Relaxed crystal structures

Rb2PdI6 (I4/mmm), relaxed in r2SCAN+rVV10:
{"group": "I4/mmm", "cell": {"a": 8.82, "c": 8.943}, "sites": [["Rb", "4d", 0, 0.5, 0.25], ["Pd", "2a", 0, 0, 0], ["I", "4e", 0, 0, 0.3376], ["I", "8h", 0.2124, 0.2124, 0]]}

Cs2PdAt6 (I4/mmm), relaxed in r2SCAN+rVV10:
{"group": "I4/mmm", "cell": {"a": 9.131, "c": 9.323}, "sites": [["Cs", "4d", 0, 0.5, 0.25], ["Pd", "2a", 0, 0, 0], ["At", "4e", 0, 0, 0.3337], ["At", "8h", 0.2127, 0.2127, 0]]}

Cs2PtAt6 (I4/mmm), relaxed in r2SCAN+rVV10:
{"group": "I4/mmm", "cell": {"a": 9.126, "c": 9.289}, "sites": [["Cs", "4d", 0, 0.5, 0.25], ["Pt", "2a", 0, 0, 0], ["At", "4e", 0, 0, 0.3291], ["At", "8h", 0.2128, 0.2128, 0]]}

Li2PdAt6 (P-31m), relaxed in r2SCAN+rVV10:
{"group": "P-31m", "cell": {"a": 7.19, "c": 6.99}, "sites": [["Li", "2c", "1/3", "2/3", 0], ["Pd", "1a", 0, 0, 0], ["At", "6k", 0.3142, 0, 0.2389]]}

Li2NiAt6 (P-31m), relaxed in r2SCAN:
{"group": "P-31m", "cell": {"a": 7.233, "c": 7.249}, "sites": [["Li", "2c", "1/3", "2/3", 0], ["Ni", "1a", 0, 0, 0], ["At", "6k", 0.3045, 0, 0.225]]}

K2PtAt6 (Fm-3m), relaxed in r2SCAN+rVV10:
{"group": "Fm-3m", "cell": {"a": 11.392}, "sites": [["K", "8c", 0.25, 0.25, 0.25], ["Pt", "4a", 0, 0, 0], ["At", "24e", 0.2439, 0, 0]]}
